Relaxed point defects in PN5S3F2 (R3m)

Each is one defect in a periodic cell, named by the atoms that it adds and removes. Nearby atoms may have rearranged, and its site needn't be the most stable one. Unless it was free, the lattice is the bulk crystal's, which may come from another functional.

Si in place of one P atom (F12N30P5S18Si, charge -1), loosely relaxed in r2SCAN+rVV10:
66
Lattice="0 0 -10.0539 9.386 5.419 -3.3513 0 -10.838 -3.3513" pbc="T T T"
S 5.795 -3.343 -13.957
S 4.253 -6.814 -12.722
S 8.031 -0.269 -12.722
N 5.542 -6.104 -12.076
N 8.061 -1.742 -12.078
F 0.03 -8.347 -11.893
N 4.662 -2.69 -11.901
F 7.259 4.139 -11.894
N 3.364 -7.404 -11.374
N 8.099 0.797 -11.376
S 3.707 -3.755 -11.088
S 5.107 -1.329 -11.092
F 1.245 -0.714 -10.727
N 2.464 -3.065 -10.46
N 3.89 -0.604 -10.451
N 0.032 -5.417 -10.174
N 4.712 2.686 -10.173
Si 2.487 -1.436 -10.032
N 4.722 -4.265 -9.74
N 6.066 -1.953 -9.748
S 1.426 -5.686 -9.387
S 5.642 1.614 -9.386
S 5.874 -3.385 -9.207
F 0.035 -9.265 -9.012
F 8.042 4.611 -9.011
N 1.397 -7.163 -8.728
N 6.906 2.379 -8.727
N 4.686 -8.109 -8.464
F 2.131 -1.235 -8.48
N 9.364 0.003 -8.463
P 0.036 -7.859 -8.376
P 6.827 3.906 -8.374
N 1.379 -4.639 -8.024
N 4.713 1.133 -8.021
S 4.208 -6.795 -7.634
S 7.987 -0.235 -7.633
S 0.052 -4.065 -7.48
S 3.552 1.996 -7.479
F 7.969 -6.16 -7.326
F 9.31 -3.814 -7.325
F 0.038 -8.331 -6.898
N 5.481 -6.108 -6.931
N 8.022 -1.684 -6.937
F 7.237 4.14 -6.896
P 6.802 -6.908 -6.659
N 4.733 -2.731 -6.686
P 9.374 -2.429 -6.659
N 3.297 -7.421 -6.315
N 8.079 0.864 -6.313
S 3.787 -3.783 -5.899
S 5.165 -1.385 -5.898
F 1.351 -0.787 -5.661
N 2.488 -3.014 -5.312
N 3.846 -0.652 -5.306
P 2.552 -1.48 -4.983
N 4.68 -4.235 -4.518
N 6.007 -1.931 -4.518
S 1.373 -5.699 -4.332
S 5.626 1.66 -4.332
N 1.358 -7.18 -3.693
N 6.905 2.411 -3.698
F 2.096 -1.22 -3.521
N 1.35 -4.658 -2.975
N 4.715 1.164 -2.973
S 0.048 -4.039 -2.416
S 3.529 1.986 -2.416

Si in place of one P atom (F12N30P5S18Si, charge +1), loosely relaxed in r2SCAN+rVV10:
66
Lattice="0 0 -10.0539 9.386 5.419 -3.3513 0 -10.838 -3.3513" pbc="T T T"
N 8.906 0.021 -13.275
S 4.24 -6.943 -12.812
F 8.853 -3.674 -12.667
S 7.598 0.185 -12.443
F 7.974 -6.172 -12.228
F 0.242 -8.268 -11.96
N 5.44 -6.298 -11.972
F 7.17 3.989 -11.699
N 3.132 -7.441 -11.583
P 8.895 -2.581 -11.592
N 7.496 -1.812 -11.576
N 5.596 -3.498 -11.519
F 2.612 -0.554 -11.547
N 7.826 0.921 -11.043
S 6.095 -2.176 -10.857
N 5.193 -0.98 -10.896
S 3.451 -8.72 -10.774
S 4.173 -4.066 -10.804
N 3.186 -2.931 -10.48
Si 3.55 -1.287 -10.497
S 9.221 1.404 -10.472
F 9.108 -3.442 -10.345
N 4.743 2.493 -10.126
N 6.632 -2.53 -9.357
N 4.914 -4.552 -9.265
S 5.658 1.559 -9.163
S 0.968 -5.694 -9.139
F 3.185 -0.561 -9.128
N 6.997 2.351 -8.697
S 6.08 -3.806 -8.615
N 9.248 -0.009 -8.569
N 4.609 -7.907 -8.432
N 0.76 -7.092 -8.436
P 6.802 3.859 -8.281
N 1.065 -4.559 -7.891
N 4.78 1.382 -7.721
S 7.939 -0.167 -7.577
S 4.2 -6.658 -7.478
F 9.105 -3.782 -7.319
N 4.532 -2.556 -6.905
N 5.526 -6.044 -6.797
N 8.089 -1.524 -6.754
F 7.15 4.101 -6.791
F 1.24 -0.652 -6.413
N 8.157 1.036 -6.371
N 3.346 -7.314 -6.17
S 3.556 -3.604 -6.141
S 4.94 -1.196 -6.114
S 3.384 -8.82 -5.803
N 2.236 -2.844 -5.607
N 3.615 -0.488 -5.556
P 2.261 -1.275 -5.434
N 4.417 -4.05 -4.728
N 5.779 -1.753 -4.71
S 1.33 -5.751 -4.542
S 5.435 1.737 -4.379
S 5.612 -3.21 -4.216
F 1.542 -0.893 -4.125
N 1.324 -7.267 -4.038
F 8.023 4.5 -3.737
N 6.7 2.349 -3.548
P 0.006 -7.818 -3.361
N 1.408 -4.829 -3.101
N 4.437 1.123 -3.142
P 6.753 3.869 -3.131
S 0.196 -4.058 -2.516

Si in place of one P atom (F12N30P5S18Si, charge +3), loosely relaxed in r2SCAN+rVV10:
66
Lattice="0 0 -10.0539 9.386 5.419 -3.3513 0 -10.838 -3.3513" pbc="T T T"
N 4.347 -7.826 -13.372
N 8.957 0.152 -13.364
S 3.549 -6.767 -12.58
S 7.639 0.305 -12.573
F 7.79 -6.183 -12.362
F 9.287 -3.664 -12.305
F 0.132 -8.035 -11.678
F 7.051 3.891 -11.692
P 6.736 -6.862 -11.489
P 9.316 -2.392 -11.461
N 5.402 -6.006 -11.354
N 7.897 -1.682 -11.366
N 6.593 -3.811 -11.335
N 2.913 -7.308 -11.203
N 7.782 1.119 -11.192
Si 3.836 -2.219 -11.077
N 5.4 -1.487 -11.054
N 3.987 -3.938 -11.023
S 5.319 -4.558 -10.756
S 6.599 -2.33 -10.769
S 3.235 -8.715 -10.571
S 9.158 1.56 -10.564
F 2.982 -1.709 -9.855
S 1.066 -5.435 -9.253
S 5.243 1.8 -9.264
N 6.901 -2.454 -9.153
N 5.599 -4.762 -9.144
N 1.063 -6.896 -8.687
N 6.514 2.535 -8.71
N 4.539 -7.93 -8.482
N 9.142 0.036 -8.48
S 6.391 -3.684 -8.344
N 1.034 -4.415 -7.91
N 4.359 1.321 -7.913
S 7.797 -0.195 -7.553
S 4.068 -6.657 -7.546
F 7.82 -6.246 -7.061
F 9.333 -3.648 -7.043
N 4.446 -2.582 -6.937
F 0.322 -8.41 -6.757
F 7.49 3.939 -6.807
N 5.304 -6.169 -6.657
N 7.984 -1.519 -6.677
F 1.094 -0.671 -6.641
P 6.617 -6.997 -6.466
P 9.362 -2.227 -6.457
N 3.017 -7.328 -6.377
N 7.844 1.042 -6.376
S 3.427 -3.594 -6.163
S 4.806 -1.179 -6.187
S 3.213 -8.776 -5.87
S 9.191 1.608 -5.866
N 2.11 -2.796 -5.701
N 3.453 -0.43 -5.746
P 2.094 -1.221 -5.6
N 4.208 -3.972 -4.68
N 5.517 -1.636 -4.691
S 1.187 -5.481 -4.366
S 5.348 1.717 -4.378
F 1.345 -0.772 -4.334
S 5.289 -3.039 -4.085
N 6.673 2.348 -3.671
N 1.297 -6.939 -3.648
N 1.132 -4.418 -3.03
N 4.41 1.228 -3.035
F 3.067 -1.791 -2.333

Si in place of one P atom (F12N30P5S18Si, atomic moments summing to 0.7 μB), loosely relaxed in r2SCAN+rVV10:
66
Lattice="0 0 -10.0539 9.386 5.419 -3.3513 0 -10.838 -3.3513" pbc="T T T"
S 5.851 -3.375 -14.16
S 4.235 -6.811 -12.726
S 8.014 -0.248 -12.726
F 8.009 -6.186 -12.428
F 9.344 -3.834 -12.404
N 5.511 -6.062 -12.091
N 7.995 -1.726 -12.091
F 0.049 -8.364 -11.924
F 7.291 4.151 -11.942
N 4.698 -2.715 -11.77
P 6.814 -6.864 -11.73
P 9.338 -2.454 -11.72
N 3.342 -7.359 -11.361
N 8.044 0.801 -11.364
F 1.332 -0.781 -10.991
S 3.792 -3.758 -10.895
S 5.144 -1.408 -10.896
S 3.524 -8.783 -10.781
S 9.368 1.353 -10.781
F 7.246 -6.556 -10.274
F 9.282 -2.968 -10.259
N 2.619 -3.046 -10.191
N 3.939 -0.75 -10.194
N 0.039 -5.409 -10.136
N 4.711 2.673 -10.135
Si 2.388 -1.386 -9.984
N 4.801 -4.314 -9.641
N 6.13 -2.002 -9.643
S 1.397 -5.705 -9.295
S 5.645 1.642 -9.299
S 5.968 -3.447 -9.112
N 6.894 2.429 -8.656
N 1.333 -7.178 -8.649
F 1.793 -1.043 -8.555
N 4.694 -8.117 -8.477
N 9.378 -0.008 -8.473
N 1.319 -4.646 -7.948
N 4.692 1.182 -7.949
S 8.002 -0.272 -7.652
S 4.235 -6.8 -7.647
F 8.007 -6.17 -7.381
F 9.375 -3.849 -7.352
N 5.52 -6.09 -6.988
N 8.037 -1.743 -7
N 4.71 -2.72 -6.827
N 3.356 -7.406 -6.302
N 8.09 0.789 -6.304
S 3.764 -3.77 -6.029
S 5.149 -1.375 -6.033
F 1.347 -0.77 -5.569
N 2.489 -3.012 -5.406
N 3.859 -0.651 -5.401
P 2.588 -1.492 -5.017
N 4.692 -4.241 -4.658
N 6.026 -1.942 -4.664
S 1.395 -5.707 -4.355
S 5.648 1.657 -4.355
N 1.376 -7.183 -3.713
N 6.924 2.412 -3.73
F 2.259 -1.303 -3.514
P 6.835 3.936 -3.353
P 0.016 -7.878 -3.341
N 1.364 -4.653 -2.994
N 4.739 1.147 -2.985
S 0.048 -4.072 -2.424
S 3.571 1.993 -2.424

Si in place of one P atom (F12N30P5S18Si, charge +2, atomic moments summing to 0.6 μB), loosely relaxed in r2SCAN+rVV10:
66
Lattice="0 0 -10.0539 9.386 5.419 -3.3513 0 -10.838 -3.3513" pbc="T T T"
F 7.463 -6.431 -15.557
F 9.062 -2.977 -15.15
S 5.838 -3.404 -14.143
S 4.351 -6.834 -12.668
S 8.153 -0.245 -12.627
N 8.141 -1.8 -12.313
N 5.684 -6.108 -12.139
F 9.243 -4.038 -12.106
N 4.43 -2.677 -11.577
N 3.638 -7.502 -11.261
N 8.492 0.477 -11.174
S 5.499 -1.634 -10.977
S 3.836 -3.902 -10.726
S 9.307 1.699 -10.703
F 0.547 -1.429 -10.602
S 1.418 -6.247 -10.194
N 4.742 2.699 -10.209
N 0.178 -5.333 -10.129
N 6.38 -2.268 -9.772
N 3.586 -0.719 -9.824
N 2.861 -1.591 -9.61
N 4.814 -4.421 -9.549
S 5.763 1.634 -9.541
F 8.107 4.612 -9.52
N 1.402 -7.51 -9.275
Si 1.105 -1.591 -9.149
S 6.09 -3.639 -9.047
N 7.068 2.389 -8.981
P 7.03 3.932 -8.65
P 0.06 -7.974 -8.516
N 0.693 -3.003 -8.432
F 0.926 -0.268 -8.328
N 4.97 1.052 -8.132
F 7.624 -6.065 -7.796
S 8.087 -0.396 -7.798
S 4.122 -7.004 -7.633
S 3.845 1.872 -7.45
F 7.674 4.192 -7.273
N 8.041 -1.89 -7.195
F 0.319 -7.948 -7.014
P 6.744 -6.861 -6.809
N 5.302 -6.248 -6.849
N 4.701 -2.743 -6.802
P 9.361 -2.416 -6.51
N 3.168 -7.677 -6.37
N 7.946 0.658 -6.438
S 3.749 -3.788 -5.998
S 5.167 -1.401 -6.01
S 9.127 1.52 -5.922
F 1.366 -0.78 -5.497
N 2.494 -3.013 -5.356
N 3.884 -0.666 -5.368
N 0.179 -5.524 -5.064
N 4.729 2.542 -5.065
P 2.613 -1.495 -4.941
N 4.678 -4.272 -4.63
N 6.034 -1.964 -4.63
S 5.716 1.561 -4.231
S 1.425 -5.609 -4.037
F 0.365 -9.176 -3.822
N 6.965 2.425 -3.659
F 2.312 -1.291 -3.439
N 1.221 -6.883 -3.029
N 1.19 -4.3 -2.944
N 4.844 1.086 -2.83
S 3.548 1.804 -2.379

C in place of one N atom (CF12N29P6S18, charge -1), loosely relaxed in r2SCAN+rVV10:
66
Lattice="0 0 -10.0539 9.386 5.419 -3.3513 0 -10.838 -3.3513" pbc="T T T"
F 6.987 -6.43 -15.107
S 5.882 -3.371 -14.15
N 9.298 -0.03 -13.546
S 4.565 -7.008 -12.618
S 7.967 -0.195 -12.644
F 9.109 -3.866 -12.313
N 4.594 -2.761 -11.976
N 7.917 -1.669 -11.975
N 5.902 -6.58 -11.853
F 0.077 -8.098 -11.802
P 9.248 -2.454 -11.694
N 3.594 -7.627 -11.388
N 8.202 0.852 -11.308
S 3.681 -3.876 -11.228
S 4.934 -1.38 -11.178
N 3.555 -0.747 -10.655
N 2.359 -3.186 -10.628
P 2.324 -1.65 -10.311
N 4.898 2.613 -10.294
F 9.297 -2.921 -10.213
F 7.297 -6.112 -9.849
N 4.589 -4.321 -9.835
N 5.756 -1.914 -9.763
S 5.599 1.269 -9.619
S 1.329 -5.817 -9.502
S 5.659 -3.369 -9.248
N 1.24 -7.256 -8.768
F 1.867 -1.435 -8.841
N 4.678 -8.116 -8.391
N 4.627 0.758 -8.383
F 8.412 3.991 -8.428
N 1.467 -4.712 -8.177
S 8.155 -0.152 -7.887
P 7.082 3.704 -7.66
S 4.165 -6.782 -7.633
S 3.639 1.698 -7.635
S 0.219 -4.072 -7.531
F 9.214 -3.693 -7.157
F 7.961 -6.082 -7.11
N 5.445 -5.954 -7.067
N 7.119 2.237 -7.115
C 8.142 1.408 -6.909
N 4.699 -2.704 -6.788
N 8.165 -1.392 -6.849
P 6.692 -6.754 -6.544
N 3.346 -7.289 -6.241
S 3.753 -3.736 -5.959
S 5.217 -1.369 -6.022
F 1.497 -0.663 -5.864
S 3.51 -8.709 -5.617
N 3.964 -0.603 -5.365
N 0.219 -5.405 -5.27
N 2.525 -2.913 -5.294
P 2.624 -1.361 -5.069
N 6.101 -1.949 -4.665
N 4.708 -4.225 -4.627
S 1.514 -5.647 -4.288
S 5.594 1.713 -4.16
N 1.459 -7.19 -3.757
F 2.113 -0.993 -3.653
N 6.789 2.54 -3.44
P 0.06 -7.683 -3.245
N 1.265 -4.761 -2.915
N 4.599 1.196 -2.884
S 0.16 -3.615 -2.749
F 1.089 -1.025 -0.933

C in place of one N atom (CF12N29P6S18, charge +1), loosely relaxed in r2SCAN+rVV10:
66
Lattice="0 0 -10.0539 9.386 5.419 -3.3513 0 -10.838 -3.3513" pbc="T T T"
F 7.219 -6.507 -15.14
S 5.962 -3.826 -13.594
N 9.354 -0.146 -13.485
N 4.649 -8.079 -13.444
S 7.993 -0.518 -12.692
S 4.147 -6.807 -12.58
F 7.919 -6.054 -12.188
N 8.084 -2.021 -12.096
F 0.048 -8.352 -11.863
N 5.415 -6.117 -11.833
N 4.773 -2.765 -11.811
P 6.767 -6.89 -11.591
N 3.24 -7.446 -11.276
N 7.978 0.471 -11.298
S 5.212 -1.352 -11.097
S 3.712 -3.739 -11.005
S 9.226 1.247 -10.817
N 2.411 -2.888 -10.651
N 3.894 -0.612 -10.586
P 2.489 -1.317 -10.505
N 5.995 -1.829 -9.636
N 4.466 -4.03 -9.485
S 5.637 1.705 -9.356
S 1.364 -5.705 -9.31
F 1.746 -0.849 -9.242
F 0.318 -9.361 -9
S 5.638 -3.171 -8.952
N 6.92 2.47 -8.762
N 4.831 -8.041 -8.457
N 1.4 -7.116 -8.54
P 0.114 -7.99 -8.317
N 1.228 -4.541 -8.049
N 4.748 1.2 -7.981
S 4.38 -6.697 -7.659
S 8.029 -0.176 -7.601
S 3.524 1.965 -7.416
F 9.173 -3.816 -7.284
N 5.69 -5.946 -7.072
F 0.083 -8.505 -6.858
N 8.035 -1.594 -6.827
F 7.196 4.074 -6.76
N 3.458 -1.083 -6.683
P 6.89 -6.839 -6.566
P 9.351 -2.433 -6.624
F 1.047 -1.638 -6.357
N 3.548 -7.241 -6.264
N 8.092 0.963 -6.314
S 5.009 -0.941 -6.206
S 3.535 -8.719 -5.807
P 2.387 -1.581 -5.616
S 4.001 -3.676 -5.404
C 5.293 -2.322 -5.324
N 0.031 -5.385 -5.058
N 2.706 -2.907 -4.811
F 2.035 -0.481 -4.589
N 6.227 -2.521 -4.412
S 1.4 -5.739 -4.257
S 5.696 1.714 -4.257
N 4.688 -4.503 -4.169
N 1.349 -7.266 -3.752
F 8.198 4.539 -3.825
N 6.847 2.442 -3.408
N 4.591 1.153 -3.063
N 1.347 -4.805 -2.825
S 0.07 -4.08 -2.335
F 1.548 -0.69 -1.502

C in place of one N atom (CF12N29P6S18, atomic moments summing to 0.7 μB), loosely relaxed in r2SCAN+rVV10:
66
Lattice="0 0 -10.0539 9.386 5.419 -3.3513 0 -10.838 -3.3513" pbc="T T T"
S 6.23 -4.027 -13.835
N 9.311 -0.15 -13.488
N 4.639 -7.984 -13.441
S 7.96 -0.531 -12.676
S 4.147 -6.739 -12.522
F 7.915 -6.062 -12.097
N 8.092 -2.004 -12.036
F 0.071 -8.297 -11.897
F 7.282 4.192 -11.863
N 5.408 -6.133 -11.705
N 4.671 -2.721 -11.738
P 6.759 -6.916 -11.531
N 3.197 -7.45 -11.278
N 7.939 0.51 -11.313
S 5.086 -1.308 -11.068
S 3.619 -3.637 -10.92
S 9.197 1.276 -10.839
N 2.287 -2.809 -10.563
N 3.783 -0.531 -10.521
P 2.385 -1.242 -10.442
N 5.912 -1.74 -9.62
N 4.359 -3.901 -9.373
S 5.596 1.754 -9.386
S 1.333 -5.681 -9.33
F 1.627 -0.747 -9.193
F 0.319 -9.343 -8.995
S 5.568 -3.063 -8.892
N 6.905 2.469 -8.773
N 1.411 -7.101 -8.572
P 0.132 -7.972 -8.308
N 1.195 -4.54 -8.057
N 4.724 1.218 -8.017
S 4.387 -6.713 -7.696
S 8.05 -0.149 -7.657
S 3.486 1.949 -7.447
F 9.221 -3.791 -7.306
N 5.722 -6.009 -7.121
N 8.069 -1.574 -6.902
F 0.141 -8.485 -6.847
P 9.384 -2.397 -6.664
F 7.204 3.985 -6.698
N 3.454 -1.13 -6.642
N 8.081 0.972 -6.354
N 3.538 -7.23 -6.3
S 5.073 -1.047 -6.325
F 1.091 -1.733 -6.161
S 3.536 -8.699 -5.81
P 2.483 -1.618 -5.492
S 4.071 -3.752 -5.394
C 5.384 -2.439 -5.422
N 0.071 -5.326 -5.079
N 4.787 2.76 -5.134
N 2.864 -2.9 -4.659
N 6.372 -2.648 -4.597
F 2.107 -0.518 -4.454
S 1.424 -5.686 -4.257
N 4.855 -4.674 -4.328
S 5.65 1.659 -4.308
F 8.219 4.466 -3.908
N 1.383 -7.225 -3.781
N 6.863 2.367 -3.523
P 6.916 3.917 -3.291
N 4.589 1.163 -3.048
N 1.327 -4.786 -2.807
S 0.039 -4.07 -2.335
F 1.446 -0.621 -1.449

C in place of one N atom (CF12N29P6S18, charge +3), loosely relaxed in r2SCAN+rVV10:
66
Lattice="0 0 -10.0539 9.386 5.419 -3.3513 0 -10.838 -3.3513" pbc="T T T"
F 6.813 -6.896 -15.461
S 5.834 -3.45 -14.194
N 9.173 0.019 -13.856
S 7.797 -0.164 -12.953
F 9.047 -3.795 -12.464
N 7.876 -1.57 -12.22
S 4.638 -6.883 -12.058
F 0.195 -8.276 -11.891
P 9.207 -2.364 -11.936
N 4.685 -2.69 -11.823
N 7.96 0.986 -11.682
N 3.367 -7.421 -11.137
S 3.717 -3.747 -11.065
S 9.35 1.399 -11.136
N 5.867 -6.693 -11.049
S 5.138 -1.395 -10.964
F 1.342 -0.713 -10.652
N 2.366 -3.011 -10.588
F 9.322 -2.695 -10.436
S 3.485 -8.728 -10.299
N 3.847 -0.765 -10.195
P 2.479 -1.536 -10.026
S 1.214 -5.707 -9.736
N 6.079 -2.039 -9.676
N 5.08 2.617 -9.663
N 4.511 -4.188 -9.626
N 1.187 -7.199 -9.144
S 5.751 -3.429 -9.08
S 5.224 1.233 -8.973
F 8.087 4.014 -9.039
N 4.466 -8.21 -8.705
F 2.018 -1.451 -8.554
N 1.225 -4.714 -8.349
S 3.967 -6.795 -7.918
S 8.114 -0.352 -7.883
P 7.358 3.769 -7.722
N 4.658 1.115 -7.519
N 7.639 2.214 -7.457
N 5.26 -6.147 -7.299
F 7.773 -5.999 -7.347
C 8.254 1.245 -6.951
P 6.606 -6.884 -6.927
N 8.204 -1.56 -6.868
N 4.561 -2.691 -6.781
F 8.111 4.666 -6.744
N 3.108 -7.435 -6.577
S 3.653 -3.754 -5.958
S 5.089 -1.392 -5.968
S 3.553 -8.74 -5.873
F 1.322 -0.737 -5.445
N 0.175 -5.436 -5.254
N 3.838 -0.609 -5.298
N 2.483 -2.976 -5.163
P 2.566 -1.433 -4.857
N 4.686 -4.328 -4.697
N 5.967 -1.989 -4.638
S 5.552 1.632 -4.551
S 1.521 -5.671 -4.398
N 6.84 2.514 -4.227
F 0.074 -9.139 -3.999
N 1.531 -7.101 -3.691
F 2.238 -1.179 -3.364
P 0.158 -7.786 -3.287
N 4.792 1.338 -3.064
N 1.464 -4.606 -2.957
S 0.253 -3.934 -2.323

C in place of one N atom (CF12N29P6S18, charge +2, atomic moments summing to 0.7 μB), loosely relaxed in r2SCAN+rVV10:
66
Lattice="0 0 -10.0539 9.386 5.419 -3.3513 0 -10.838 -3.3513" pbc="T T T"
F 6.805 -6.856 -15.392
S 5.956 -3.374 -14.151
N 9.204 0.048 -13.619
S 7.907 -0.172 -12.677
F 9.173 -3.778 -12.372
S 4.429 -6.949 -12.216
N 7.974 -1.595 -11.93
F 0.008 -8.086 -11.829
N 4.693 -2.634 -11.849
P 9.326 -2.374 -11.745
N 8.109 0.975 -11.389
N 5.705 -6.596 -11.333
S 3.651 -3.675 -11.158
N 3.264 -7.483 -11.142
S 5.176 -1.39 -10.938
N 2.33 -2.895 -10.69
F 1.402 -0.546 -10.695
S 3.434 -8.77 -10.294
F 7.9 -6.218 -10.237
N 3.884 -0.72 -10.195
P 2.487 -1.448 -10.082
N 4.41 -4.211 -9.72
N 4.905 2.515 -9.736
S 1.258 -5.681 -9.606
N 6.028 -2.101 -9.631
F 7.955 4.261 -9.235
S 5.654 -3.511 -9.114
S 5.211 1.207 -8.957
N 1.287 -7.156 -8.917
N 4.537 -8.201 -8.685
F 2.002 -1.384 -8.616
N 1.387 -4.608 -8.267
S 8.272 -0.281 -8.125
P 7.192 3.817 -7.984
S 4.067 -6.798 -7.89
N 7.437 2.247 -7.848
S 0.139 -3.934 -7.659
N 4.61 1.101 -7.516
C 8.323 1.43 -7.378
F 7.9 -6.164 -7.286
N 5.385 -6.108 -7.345
F 9.098 -3.696 -7.187
F 0.09 -8.262 -6.926
P 6.649 -6.93 -6.868
N 8.222 -1.312 -6.909
N 4.58 -2.801 -6.725
N 3.263 -7.38 -6.494
S 5.09 -1.439 -6.009
S 3.54 -8.77 -5.872
S 3.736 -3.847 -5.815
N 0.371 -5.572 -5.413
F 1.317 -0.908 -5.447
N 3.831 -0.661 -5.353
N 2.582 -3.059 -5.001
P 2.603 -1.496 -4.825
N 6.022 -1.934 -4.661
N 4.836 -4.331 -4.579
S 5.553 1.579 -4.518
S 1.56 -5.794 -4.294
N 6.806 2.422 -4.043
N 1.489 -7.308 -3.767
F 2.289 -1.125 -3.355
P 0.035 -7.723 -3.267
N 4.675 1.192 -3.105
N 1.137 -4.963 -2.878
S 0.176 -3.683 -2.878

O in place of one N atom (F12N29OP6S18, charge +1), loosely relaxed in r2SCAN+rVV10:
66
Lattice="0 0 -10.0539 9.386 5.419 -3.3513 0 -10.838 -3.3513" pbc="T T T"
F 9.355 -2.748 -15.32
S 5.862 -3.362 -14.136
N 4.672 -8.104 -13.522
N 9.342 0.113 -13.363
S 4.214 -6.774 -12.707
S 8.001 0.125 -12.586
F 7.996 -6.126 -12.369
N 5.494 -6.094 -12.016
O 8.004 -2.022 -11.96
F 7.28 4.097 -11.853
N 4.685 -2.729 -11.813
P 6.817 -6.892 -11.737
P 9.368 -2.537 -11.671
N 3.296 -7.387 -11.377
N 8.119 0.708 -11.114
S 3.765 -3.798 -11.013
S 5.141 -1.397 -11.008
F 1.361 -0.814 -10.69
N 2.478 -3.056 -10.379
N 3.858 -0.697 -10.335
P 2.557 -1.521 -10.022
N 6.055 -1.975 -9.673
N 4.696 -4.272 -9.649
S 5.628 1.678 -9.395
S 1.402 -5.61 -9.193
F 0.234 -9.24 -9.12
S 5.863 -3.406 -9.116
N 6.936 2.434 -8.821
F 2.118 -1.292 -8.554
N 1.231 -7.017 -8.54
N 4.749 1.214 -7.998
N 1.355 -4.475 -7.906
S 7.978 -0.26 -7.83
S 4.258 -6.796 -7.614
S 3.545 2.029 -7.466
F 9.346 -3.842 -7.313
N 8.007 -1.716 -7.183
S 0.076 -4.084 -7.147
F 0.065 -8.531 -6.893
N 5.551 -6.12 -6.944
F 7.249 4.122 -6.908
N 4.712 -2.697 -6.798
P 9.362 -2.407 -6.774
N 8.05 0.818 -6.492
N 3.331 -7.377 -6.294
S 3.788 -3.768 -6.009
S 5.146 -1.359 -5.987
S 3.49 -8.814 -5.738
F 1.349 -0.803 -5.671
N 2.467 -3.041 -5.426
N 0.009 -5.441 -5.291
N 3.851 -0.691 -5.305
N 4.698 2.708 -5.085
P 2.548 -1.519 -5.019
N 6.072 -1.937 -4.653
N 4.685 -4.212 -4.624
S 1.406 -5.702 -4.455
S 5.573 1.612 -4.285
F 8.046 4.543 -3.939
N 1.35 -7.167 -3.828
N 6.866 2.332 -3.603
F 2.104 -1.329 -3.547
P 6.834 3.875 -3.266
N 1.331 -4.643 -3.107
N 4.635 1.138 -2.936
S 0 -4.061 -2.58

O in place of one N atom (F12N29OP6S18, charge -1), loosely relaxed in r2SCAN+rVV10:
66
Lattice="0 0 -10.0539 9.386 5.419 -3.3513 0 -10.838 -3.3513" pbc="T T T"
F 9.286 -3.407 -15.706
F 7.201 -6.436 -15.392
S 5.955 -3.319 -14.094
N 4.73 -8.037 -13.5
N 9.118 -0.297 -13.495
S 4.234 -6.713 -12.702
S 7.709 -0.03 -12.667
F 7.993 -6.096 -12.459
N 5.506 -5.96 -12.059
N 4.576 -2.682 -11.769
P 6.814 -6.763 -11.721
O 8.275 -2.901 -11.682
N 7.95 1.192 -11.595
N 3.365 -7.287 -11.354
S 5.016 -1.313 -11.024
S 3.729 -3.755 -10.887
S 9.351 1.416 -10.944
S 3.523 -8.727 -10.81
F 1.216 -0.864 -10.433
N 3.724 -0.58 -10.387
F 7.284 -6.45 -10.278
N 2.522 -3.008 -10.116
P 2.525 -1.458 -9.87
F 0.51 -9.601 -9.731
N 5.926 -1.793 -9.651
N 4.804 -4.202 -9.628
S 1.153 -5.906 -9.393
S 5.652 1.748 -9.325
S 5.908 -3.245 -9.119
N 1.368 -7.412 -8.969
P 0.308 -8.535 -8.605
N 6.872 2.527 -8.619
N 4.651 -8 -8.533
F 2.229 -1.164 -8.376
N 9.367 0.139 -8.277
F 9.325 -3.687 -7.953
N 4.674 1.233 -8.01
N 1.085 -5.047 -7.939
S 4.134 -6.681 -7.748
F 7.875 -5.825 -7.463
S 7.975 -0.174 -7.506
F 1.002 -9.337 -7.449
N 5.384 -5.927 -7.058
N 7.965 -1.738 -7.05
P 9.321 -2.52 -6.927
P 6.751 -6.652 -6.806
N 4.644 -2.677 -6.7
N 3.255 -7.28 -6.399
N 8.02 0.725 -6.075
S 5.082 -1.321 -5.918
S 3.568 -8.677 -5.813
S 3.816 -3.777 -5.834
S 9.363 1.153 -5.4
F 1.265 -1.014 -5.321
N 3.769 -0.587 -5.323
N 2.684 -3.048 -4.958
P 2.612 -1.498 -4.758
N 4.923 -4.309 -4.63
N 5.935 -1.849 -4.528
S 5.668 1.833 -4.396
S 1.352 -5.643 -4.14
N 6.928 2.691 -3.892
N 1.314 -7.201 -3.674
F 2.328 -1.171 -3.27
N 4.805 1.384 -2.979
N 1.311 -4.763 -2.691
